Relaxed structures from a DFT study of interstitial He at the intrinsic stacking fault on (111) in C (Fd-3m)

They can include metastable forms, forms that only their symmetry keeps from distorting, and reference structures, such as a clean host or a free molecule. Many lattices were held, and may come from another functional. Learned potentials proposed many of the starting structures, and made any amorphous part.

A periodic cell with the fault and a point defect at one site (264 C and 1 He atoms), relaxed in r2SCAN:
265
Lattice="7.5537 -4.3611 0 0 8.7223 0 0 0 22.6721" pbc="T T T"
C 3.778 -2.18 1.513
C 6.295 -2.18 1.513
C 0.001 0 1.513
C 2.518 0 1.513
C 5.036 0 1.513
C 1.26 2.181 1.513
C 3.778 2.181 1.513
C 6.295 2.181 1.513
C 0.001 4.362 1.513
C 2.519 4.362 1.513
C 5.036 4.362 1.513
C 1.26 6.542 1.513
C 5.037 -2.907 2.027
C 1.259 -0.726 2.027
C 3.777 -0.726 2.026
C 6.295 -0.726 2.027
C 0.001 1.454 2.027
C 2.518 1.454 2.027
C 5.037 1.454 2.026
C 1.26 3.635 2.027
C 3.778 3.635 2.027
C 6.296 3.635 2.027
C 0.001 5.815 2.027
C 2.519 5.815 2.026
C 5.036 -2.907 3.568
C 1.259 -0.726 3.568
C 3.777 -0.726 3.568
C 6.295 -0.727 3.568
C 0 1.454 3.568
C 2.518 1.454 3.568
C 5.037 1.454 3.568
C 1.259 3.634 3.568
C 3.778 3.635 3.568
C 6.295 3.635 3.568
C 0.001 5.815 3.568
C 2.518 5.815 3.568
C 6.295 -3.634 4.082
C 2.518 -1.453 4.081
C 5.036 -1.453 4.081
C 1.259 0.727 4.082
C 3.778 0.727 4.081
C 6.295 0.727 4.081
C 0.001 2.907 4.081
C 2.519 2.908 4.081
C 5.037 2.908 4.081
C 1.26 5.088 4.081
C 3.777 5.089 4.081
C 0.001 7.269 4.082
C 6.295 -3.634 5.624
C 2.518 -1.453 5.622
C 5.036 -1.453 5.622
C 1.259 0.727 5.624
C 3.778 0.727 5.622
C 6.295 0.727 5.622
C 0 2.907 5.622
C 2.519 2.908 5.622
C 5.037 2.908 5.622
C 1.259 5.088 5.622
C 3.777 5.089 5.622
C 0 7.269 5.624
C 3.776 -2.179 6.135
C 6.295 -2.18 6.137
C 0 0 6.139
C 2.519 0.001 6.136
C 5.036 0 6.137
C 1.26 2.181 6.137
C 3.779 2.182 6.135
C 6.295 2.18 6.137
C 0 4.36 6.135
C 2.518 4.361 6.137
C 5.036 4.362 6.136
C 1.259 6.541 6.136
C 3.775 -2.179 7.675
C 6.293 -2.179 7.677
C 0 0 7.683
C 2.52 0.001 7.677
C 5.036 0 7.678
C 1.261 2.182 7.677
C 3.779 2.182 7.675
C 6.295 2.179 7.677
C 0 4.359 7.675
C 2.518 4.361 7.678
C 5.034 4.362 7.677
C 1.259 6.54 7.677
C 5.03 -2.904 8.188
C 1.262 -0.729 8.192
C 3.778 -0.726 8.193
C 6.294 -0.727 8.193
C 0 1.458 8.193
C 2.524 1.457 8.188
C 5.037 1.453 8.193
C 1.26 3.634 8.193
C 3.777 3.635 8.193
C 6.292 3.633 8.192
C 0 5.809 8.188
C 2.518 5.814 8.193
C 5.021 -2.898 9.726
C 1.274 -0.735 9.729
C 3.779 -0.725 9.735
C 6.293 -0.726 9.735
C 0 1.471 9.729
C 2.534 1.463 9.726
C 5.037 1.452 9.735
C 1.261 3.635 9.735
C 3.776 3.636 9.735
C 6.28 3.626 9.729
C 0 5.797 9.725
C 2.517 5.813 9.735
C 6.254 -3.611 10.24
C 1.3 0.75 10.24
C 0 7.222 10.24
C 2.524 -1.457 10.253
C 5.033 -1.45 10.253
C 3.782 0.728 10.253
C 6.294 0.722 10.253
C 0 2.915 10.253
C 2.522 2.911 10.253
C 5.03 2.904 10.253
C 1.261 5.083 10.253
C 3.772 5.089 10.253
He 0 0 11.037
C 6.254 -3.61 11.834
C 2.524 -1.457 11.821
C 5.032 -1.45 11.821
C 3.782 0.728 11.821
C 6.293 0.722 11.821
C 1.3 0.751 11.834
C 0 2.914 11.821
C 2.522 2.912 11.821
C 5.03 2.904 11.821
C 1.261 5.083 11.821
C 3.772 5.089 11.821
C 0 7.221 11.833
C 1.274 -0.735 12.349
C 3.779 -0.725 12.343
C 6.292 -0.726 12.343
C 0 1.471 12.349
C 5.037 1.451 12.343
C 1.262 3.635 12.343
C 3.775 3.637 12.343
C 6.28 3.626 12.349
C 2.517 5.812 12.343
C 5.02 -2.898 12.352
C 2.534 1.463 12.352
C 0 5.797 12.352
C 5.03 -2.904 13.912
C 1.263 -0.729 13.908
C 3.777 -0.726 13.908
C 6.294 -0.727 13.908
C 0 1.458 13.908
C 2.524 1.457 13.912
C 5.037 1.453 13.908
C 1.26 3.634 13.908
C 3.777 3.636 13.908
C 6.292 3.633 13.908
C 0 5.809 13.912
C 2.517 5.814 13.908
C 6.293 -3.633 14.425
C 2.519 -1.454 14.427
C 5.035 -1.452 14.428
C 1.261 0.728 14.425
C 3.779 0.727 14.428
C 6.294 0.725 14.428
C 0 2.909 14.428
C 2.519 2.909 14.428
C 5.035 2.907 14.428
C 1.26 5.086 14.428
C 3.775 5.089 14.428
C 0 7.267 14.425
C 6.295 -3.634 15.965
C 2.519 -1.454 15.967
C 5.036 -1.453 15.968
C 1.26 0.727 15.965
C 3.778 0.727 15.967
C 6.294 0.726 15.967
C 0 2.908 15.967
C 2.518 2.908 15.967
C 5.035 2.907 15.967
C 1.26 5.088 15.967
C 3.776 5.088 15.968
C 0 7.269 15.965
C 3.777 -2.18 16.481
C 6.295 -2.18 16.48
C 0 0 16.479
C 2.518 0 16.48
C 5.036 0 16.482
C 1.259 2.181 16.48
C 3.777 2.181 16.481
C 6.295 2.181 16.48
C 0 4.361 16.481
C 2.518 4.361 16.482
C 5.036 4.361 16.48
C 1.259 6.542 16.48
C 3.777 -2.18 18.022
C 6.295 -2.18 18.021
C 0 0 18.021
C 2.518 0 18.021
C 5.036 0 18.022
C 1.259 2.181 18.021
C 3.777 2.181 18.022
C 6.295 2.181 18.021
C 0 4.362 18.022
C 2.518 4.361 18.022
C 5.036 4.361 18.021
C 1.259 6.542 18.021
C 5.036 -2.907 18.535
C 1.259 -0.727 18.535
C 3.777 -0.727 18.535
C 6.295 -0.727 18.535
C 0 1.454 18.535
C 2.518 1.454 18.535
C 5.036 1.454 18.535
C 1.259 3.635 18.535
C 3.777 3.635 18.535
C 6.295 3.635 18.534
C 0 5.815 18.535
C 2.518 5.815 18.535
C 5.036 -2.907 20.076
C 1.259 -0.726 20.076
C 3.777 -0.726 20.076
C 6.295 -0.726 20.076
C 0 1.454 20.076
C 2.518 1.454 20.076
C 5.036 1.454 20.076
C 1.259 3.635 20.076
C 3.777 3.635 20.076
C 6.295 3.635 20.076
C 0.001 5.815 20.076
C 2.518 5.815 20.076
C 6.295 -3.634 20.589
C 2.518 -1.453 20.589
C 5.036 -1.453 20.589
C 1.259 0.727 20.589
C 3.777 0.727 20.589
C 6.295 0.727 20.59
C 0.001 2.908 20.59
C 2.518 2.908 20.589
C 5.036 2.908 20.59
C 1.26 5.088 20.59
C 3.778 5.088 20.589
C 0.001 7.269 20.589
C 6.295 -3.634 22.13
C 2.518 -1.453 22.13
C 5.037 -1.453 22.13
C 1.26 0.727 22.13
C 3.777 0.727 22.13
C 6.295 0.727 22.13
C 0.001 2.908 22.131
C 2.519 2.908 22.13
C 5.036 2.908 22.131
C 1.26 5.088 22.13
C 3.778 5.088 22.13
C 0.001 7.269 22.13
C 3.778 -2.18 22.644
C 6.295 -2.18 22.644
C 0.001 0 22.644
C 2.518 0 22.644
C 5.036 0 22.644
C 1.26 2.181 22.644
C 3.777 2.181 22.644
C 6.295 2.181 22.644
C 0.001 4.362 22.644
C 2.519 4.362 22.644
C 5.036 4.362 22.644
C 1.26 6.542 22.644

A periodic cell with the fault and a point defect at one site (264 C and 1 He atoms), relaxed in r2SCAN:
265
Lattice="7.5537 -4.3611 0 0 8.7223 0 0 0 22.6721" pbc="T T T"
C 3.777 -2.18 1.517
C 6.295 -2.18 1.517
C 0 0 1.517
C 2.518 0 1.517
C 5.036 0 1.517
C 1.259 2.181 1.517
C 3.777 2.181 1.517
C 6.295 2.181 1.517
C 0 4.361 1.517
C 2.518 4.361 1.517
C 5.036 4.361 1.517
C 1.259 6.542 1.517
C 5.036 -2.907 2.031
C 1.259 -0.727 2.03
C 3.777 -0.727 2.03
C 6.295 -0.727 2.031
C 0 1.454 2.03
C 2.518 1.454 2.031
C 5.036 1.454 2.03
C 1.259 3.634 2.03
C 3.777 3.634 2.03
C 6.295 3.634 2.031
C 0 5.815 2.031
C 2.518 5.815 2.03
C 5.036 -2.907 3.571
C 1.259 -0.727 3.571
C 3.777 -0.727 3.571
C 6.295 -0.727 3.571
C 0 1.454 3.571
C 2.518 1.454 3.571
C 5.036 1.454 3.571
C 1.259 3.634 3.571
C 3.777 3.635 3.571
C 6.295 3.635 3.571
C 0 5.815 3.571
C 2.518 5.815 3.571
C 6.295 -3.634 4.085
C 2.518 -1.454 4.084
C 5.036 -1.453 4.085
C 1.259 0.727 4.085
C 3.777 0.727 4.084
C 6.295 0.727 4.084
C 0 2.908 4.084
C 2.518 2.908 4.085
C 5.036 2.908 4.084
C 1.259 5.088 4.084
C 3.777 5.088 4.084
C 0 7.269 4.085
C 6.295 -3.634 5.625
C 2.518 -1.453 5.625
C 5.036 -1.453 5.625
C 1.259 0.727 5.625
C 3.777 0.727 5.625
C 6.295 0.727 5.625
C 0 2.908 5.625
C 2.518 2.908 5.625
C 5.036 2.908 5.625
C 1.259 5.088 5.625
C 3.777 5.088 5.625
C 0 7.269 5.625
C 3.777 -2.18 6.138
C 6.295 -2.18 6.139
C 0 0 6.139
C 2.518 0 6.139
C 5.036 0 6.138
C 1.259 2.181 6.139
C 3.777 2.181 6.139
C 6.295 2.181 6.139
C 0 4.361 6.138
C 2.518 4.361 6.139
C 5.036 4.362 6.138
C 1.259 6.542 6.138
C 3.777 -2.18 7.679
C 6.295 -2.18 7.679
C 0 0 7.679
C 2.518 0 7.679
C 5.036 0 7.679
C 1.259 2.181 7.679
C 3.778 2.181 7.679
C 6.295 2.181 7.679
C 0 4.361 7.679
C 2.518 4.362 7.679
C 5.036 4.362 7.679
C 1.259 6.542 7.679
C 5.036 -2.907 8.193
C 1.259 -0.727 8.193
C 3.778 -0.727 8.192
C 6.295 -0.726 8.193
C 0 1.454 8.192
C 2.518 1.454 8.192
C 5.037 1.454 8.193
C 1.259 3.635 8.192
C 3.778 3.635 8.192
C 6.295 3.635 8.193
C 0.001 5.815 8.193
C 2.518 5.815 8.193
C 5.036 -2.907 9.732
C 1.259 -0.727 9.731
C 3.778 -0.727 9.731
C 6.295 -0.727 9.732
C -0.001 1.454 9.731
C 2.518 1.454 9.731
C 5.037 1.454 9.731
C 1.259 3.636 9.731
C 3.778 3.636 9.731
C 6.295 3.635 9.732
C 0 5.815 9.732
C 2.518 5.816 9.732
C 2.518 -1.453 10.25
C 1.258 0.726 10.247
C 3.779 0.726 10.247
C 0 2.908 10.25
C 2.518 2.91 10.247
C 5.036 2.908 10.25
C 6.294 -3.634 10.25
C 5.037 -1.454 10.25
C 6.296 0.727 10.25
C 1.259 5.089 10.25
C 3.777 5.089 10.25
C 0 7.268 10.25
C 6.294 -3.634 11.813
C 2.518 -1.455 11.813
C 5.037 -1.454 11.814
C 1.257 0.726 11.806
C 3.78 0.726 11.806
C 6.297 0.727 11.814
C -0.001 2.909 11.813
C 2.518 2.911 11.806
C 5.038 2.909 11.813
C 1.259 5.09 11.813
C 3.778 5.09 11.813
C 0 7.268 11.813
C 5.036 -2.907 12.337
C 7.551 -2.907 12.333
C 3.778 -0.729 12.333
C 6.295 -0.727 12.337
C 2.518 1.454 12.314
C 5.04 1.454 12.332
C 1.258 3.637 12.333
C 3.779 3.637 12.333
C 6.295 3.635 12.337
C 0.001 5.815 12.337
C 2.518 5.815 12.337
C 1.258 7.993 12.333
C 2.518 1.454 13.844
C 5.036 -2.907 13.903
C 7.545 -2.911 13.896
C 3.785 -0.732 13.896
C 6.298 -0.728 13.903
C 5.045 1.45 13.896
C 1.258 3.645 13.896
C 3.779 3.645 13.896
C 6.292 3.633 13.903
C 0.001 5.815 13.903
C 2.518 5.819 13.903
C 1.251 7.99 13.896
C 2.518 -1.451 14.422
C 5.04 -1.457 14.421
C 1.23 0.71 14.399
C 3.807 0.71 14.399
C 6.301 0.725 14.421
C 0.003 2.907 14.422
C 2.519 2.942 14.399
C 5.034 2.906 14.422
C 7.55 2.904 14.421
C 1.258 5.094 14.421
C 3.779 5.094 14.421
C 6.29 5.087 14.421
He 2.518 1.454 15.448
C 5.04 -1.459 15.966
C 7.546 -1.449 15.969
C 1.213 0.7 15.983
C 3.824 0.701 15.984
C 6.302 0.726 15.966
C 5.044 2.912 15.969
C 7.55 2.902 15.966
C 2.518 2.961 15.984
C 1.257 5.094 15.966
C 3.78 5.094 15.966
C 6.289 5.087 15.966
C 2.518 7.26 15.969
C 3.78 -2.182 16.481
C 6.292 -2.182 16.481
C 2.518 -0.032 16.502
C 5.056 -0.011 16.488
C 1.232 2.197 16.502
C 3.805 2.197 16.502
C 6.298 2.179 16.481
C 7.534 4.35 16.488
C 0.001 4.365 16.481
C 2.518 4.384 16.488
C 5.036 4.365 16.481
C 1.256 6.541 16.481
C 3.778 -2.181 18.026
C 6.294 -2.181 18.025
C 2.518 -0.007 18.031
C 5.042 -0.003 18.029
C 1.253 2.185 18.031
C 3.784 2.185 18.032
C 6.296 2.18 18.025
C 0 4.363 18.025
C 2.518 4.368 18.03
C 5.036 4.363 18.025
C 7.549 4.358 18.03
C 1.258 6.541 18.025
C 5.036 -2.907 18.54
C 7.551 -2.908 18.543
C 3.78 -0.729 18.543
C 6.297 -0.728 18.542
C 2.518 1.454 18.536
C 5.04 1.453 18.543
C 1.259 3.638 18.543
C 3.778 3.638 18.542
C 6.293 3.633 18.542
C 0 5.815 18.539
C 2.518 5.817 18.542
C 1.257 7.993 18.543
C 5.036 -2.907 20.081
C 7.552 -2.908 20.082
C 3.779 -0.728 20.082
C 6.297 -0.727 20.082
C 2.518 1.454 20.079
C 5.038 1.453 20.082
C 1.259 3.636 20.082
C 3.777 3.636 20.082
C 6.294 3.634 20.082
C 0 5.815 20.081
C 2.518 5.817 20.082
C 1.258 7.995 20.082
C 6.294 -3.635 20.596
C 2.518 -1.453 20.595
C 5.037 -1.454 20.595
C 1.259 0.727 20.594
C 3.778 0.727 20.594
C 6.296 0.727 20.595
C 0.001 2.908 20.595
C 2.518 2.908 20.594
C 5.036 2.907 20.595
C 1.259 5.089 20.595
C 3.777 5.089 20.595
C 0 7.268 20.595
C 6.295 -3.634 22.136
C 2.518 -1.453 22.136
C 5.037 -1.454 22.136
C 1.259 0.727 22.135
C 3.777 0.727 22.135
C 6.295 0.727 22.136
C 0.001 2.907 22.136
C 2.518 2.908 22.135
C 5.036 2.907 22.136
C 1.259 5.088 22.136
C 3.777 5.089 22.136
C 0 7.269 22.136
C 3.777 -2.18 22.649
C 6.295 -2.181 22.649
C 0 0 22.649
C 2.518 0 22.649
C 5.036 0 22.649
C 1.259 2.181 22.648
C 3.777 2.181 22.649
C 6.295 2.181 22.649
C 0 4.361 22.649
C 2.518 4.361 22.648
C 5.036 4.361 22.649
C 1.259 6.542 22.649

A periodic cell with the fault and a point defect at one site (264 C and 1 He atoms), relaxed in r2SCAN:
265
Lattice="7.5537 -4.3611 0 0 8.7223 0 0 0 22.6721" pbc="T T T"
C 6.298 -2.182 1.511
C 2.518 0 1.454
C 5.045 -0.003 1.505
C 1.257 2.19 1.505
C 3.779 2.19 1.505
C 6.292 2.179 1.511
C 0 4.361 1.511
C 2.518 4.365 1.511
C 5.036 4.361 1.511
C 7.545 4.359 1.505
C 1.252 6.536 1.504
C 3.784 6.536 1.505
C 3.806 -0.743 2.003
C 6.3 -0.728 2.025
C 0.002 1.453 2.026
C 2.518 1.487 2.003
C 5.034 1.453 2.026
C 7.55 1.45 2.025
C 1.258 3.64 2.025
C 3.779 3.64 2.025
C 6.29 3.633 2.025
C 2.518 5.817 2.026
C 5.04 5.811 2.025
C 1.231 7.979 2.003
He 2.518 0 3.054
C 7.546 -2.903 3.575
C 3.824 -0.753 3.59
C 6.302 -0.727 3.572
C 7.55 1.449 3.572
C 2.518 1.507 3.59
C 5.044 1.459 3.575
C 1.257 3.641 3.572
C 3.78 3.641 3.572
C 6.289 3.634 3.572
C 2.518 5.806 3.575
C 5.04 5.81 3.572
C 1.213 7.969 3.59
C 5.056 -1.465 4.094
C 1.232 0.743 4.109
C 3.805 0.743 4.109
C 6.298 0.725 4.087
C 0.001 2.911 4.087
C 2.518 2.931 4.094
C 5.036 2.911 4.087
C 7.534 2.896 4.094
C 1.256 5.087 4.087
C 3.781 5.087 4.087
C 6.292 5.086 4.087
C 2.518 7.237 4.109
C 5.042 -1.457 5.636
C 1.253 0.731 5.638
C 3.784 0.731 5.638
C 6.296 0.726 5.632
C 0.001 2.909 5.632
C 2.518 2.914 5.636
C 5.036 2.909 5.631
C 7.549 2.904 5.636
C 1.258 5.088 5.632
C 3.779 5.088 5.631
C 6.294 5.087 5.632
C 2.518 7.261 5.638
C 3.78 -2.183 6.149
C 6.297 -2.181 6.148
C 2.518 0 6.143
C 5.04 -0.001 6.149
C 1.259 2.184 6.149
C 3.778 2.184 6.149
C 6.293 2.18 6.148
C 0 4.361 6.146
C 2.518 4.364 6.148
C 5.036 4.361 6.146
C 7.551 4.36 6.149
C 1.257 6.54 6.149
C 3.779 -2.181 7.688
C 6.297 -2.181 7.689
C 2.518 0 7.685
C 5.038 0 7.689
C 1.259 2.183 7.689
C 3.777 2.183 7.688
C 6.294 2.18 7.689
C 0.001 4.362 7.688
C 2.518 4.363 7.689
C 5.036 4.361 7.688
C 7.553 4.361 7.688
C 1.258 6.541 7.689
C 5.037 -2.908 8.202
C 1.259 -0.727 8.201
C 3.778 -0.727 8.201
C 6.296 -0.727 8.202
C 0.001 1.454 8.202
C 2.518 1.455 8.2
C 5.036 1.454 8.202
C 1.26 3.636 8.202
C 3.777 3.636 8.202
C 6.294 3.634 8.202
C 0 5.815 8.202
C 2.519 5.816 8.202
C 5.037 -2.907 9.741
C 1.26 -0.727 9.74
C 3.777 -0.726 9.74
C 6.296 -0.727 9.741
C 0.001 1.454 9.741
C 2.518 1.454 9.74
C 5.036 1.454 9.741
C 1.259 3.635 9.741
C 3.777 3.635 9.741
C 6.295 3.634 9.741
C 0 5.815 9.741
C 2.518 5.815 9.741
C 6.295 -3.634 10.259
C 2.518 -1.453 10.258
C 5.036 -1.453 10.258
C 1.26 0.727 10.258
C 3.777 0.727 10.258
C 6.295 0.727 10.259
C 0.001 2.908 10.259
C 2.518 2.908 10.258
C 5.036 2.908 10.258
C 1.259 5.088 10.259
C 3.778 5.089 10.259
C 0 7.269 10.258
C 6.295 -3.634 11.821
C 2.518 -1.453 11.82
C 5.036 -1.453 11.82
C 1.259 0.727 11.82
C 3.777 0.727 11.821
C 6.295 0.727 11.821
C 0.001 2.908 11.821
C 2.518 2.908 11.821
C 5.036 2.908 11.821
C 1.26 5.088 11.821
C 3.777 5.088 11.821
C 0.001 7.269 11.82
C 5.036 -2.907 12.342
C 1.26 -0.727 12.342
C 3.777 -0.726 12.342
C 6.295 -0.726 12.342
C 0 1.454 12.342
C 2.518 1.454 12.342
C 5.036 1.454 12.342
C 1.259 3.635 12.342
C 3.777 3.635 12.342
C 6.295 3.635 12.342
C 0.001 5.815 12.342
C 2.518 5.815 12.342
C 5.036 -2.907 13.904
C 1.259 -0.726 13.904
C 3.777 -0.726 13.904
C 6.295 -0.726 13.904
C 0 1.454 13.904
C 2.518 1.454 13.904
C 5.036 1.454 13.904
C 1.259 3.635 13.904
C 3.777 3.635 13.904
C 6.295 3.635 13.904
C 0 5.815 13.904
C 2.518 5.815 13.904
C 6.295 -3.634 14.422
C 2.518 -1.453 14.422
C 5.036 -1.453 14.422
C 1.259 0.727 14.422
C 3.777 0.727 14.422
C 6.295 0.727 14.422
C 0 2.908 14.422
C 2.518 2.908 14.422
C 5.036 2.908 14.422
C 1.259 5.088 14.422
C 3.777 5.088 14.422
C 0 7.269 14.422
C 6.295 -3.634 15.961
C 2.518 -1.453 15.961
C 5.036 -1.453 15.96
C 1.259 0.727 15.961
C 3.777 0.727 15.961
C 6.295 0.727 15.961
C 0 2.908 15.961
C 2.518 2.908 15.961
C 5.036 2.908 15.961
C 1.259 5.088 15.961
C 3.777 5.088 15.961
C 0 7.269 15.96
C 3.777 -2.18 16.474
C 6.295 -2.18 16.474
C 0 0.001 16.474
C 2.518 0.001 16.474
C 5.036 0 16.474
C 1.259 2.181 16.474
C 3.777 2.181 16.474
C 6.295 2.181 16.474
C 0 4.362 16.474
C 2.518 4.361 16.474
C 5.036 4.362 16.474
C 1.259 6.542 16.474
C 3.777 -2.18 18.014
C 6.295 -2.18 18.014
C 0 0 18.014
C 2.518 0 18.015
C 5.036 0 18.014
C 1.259 2.181 18.014
C 3.777 2.181 18.014
C 6.295 2.181 18.014
C 0 4.362 18.015
C 2.518 4.361 18.014
C 5.036 4.362 18.014
C 1.259 6.542 18.014
C 5.036 -2.907 18.528
C 1.259 -0.727 18.528
C 3.777 -0.727 18.528
C 6.295 -0.726 18.528
C 0 1.455 18.527
C 2.518 1.454 18.528
C 5.037 1.454 18.527
C 1.259 3.635 18.528
C 3.777 3.635 18.528
C 6.295 3.635 18.528
C 0.001 5.815 18.528
C 2.518 5.814 18.527
C 5.036 -2.907 20.068
C 7.553 -2.906 20.067
C 1.259 -0.727 20.068
C 3.778 -0.727 20.068
C 6.295 -0.726 20.068
C 2.518 1.455 20.068
C 5.038 1.455 20.067
C 1.259 3.635 20.068
C 3.777 3.635 20.068
C 6.295 3.635 20.068
C 0.001 5.815 20.068
C 2.518 5.814 20.067
C 6.294 -3.634 20.582
C 5.037 -1.454 20.582
C 1.257 0.729 20.579
C 3.78 0.729 20.579
C 6.296 0.728 20.582
C 0 2.908 20.582
C 2.518 2.908 20.582
C 5.037 2.908 20.582
C 1.259 5.087 20.582
C 3.777 5.087 20.582
C 0 7.269 20.582
C 2.518 7.266 20.579
C 6.294 -3.633 22.123
C 5.037 -1.454 22.123
C 1.256 0.729 22.117
C 3.781 0.729 22.117
C 6.296 0.728 22.123
C -0.001 2.909 22.123
C 2.518 2.909 22.123
C 5.037 2.909 22.123
C 7.553 2.907 22.123
C 1.259 5.087 22.123
C 3.777 5.087 22.123
C 2.518 7.265 22.117
C 6.296 -2.181 22.639
C 2.518 0.001 22.615
C 5.04 0.001 22.635
C 1.257 2.184 22.635
C 3.78 2.184 22.635
C 6.294 2.181 22.639
C 0 4.361 22.638
C 2.518 4.362 22.639
C 5.036 4.362 22.639
C 7.55 4.362 22.635
C 1.258 6.539 22.635
C 3.779 6.539 22.635
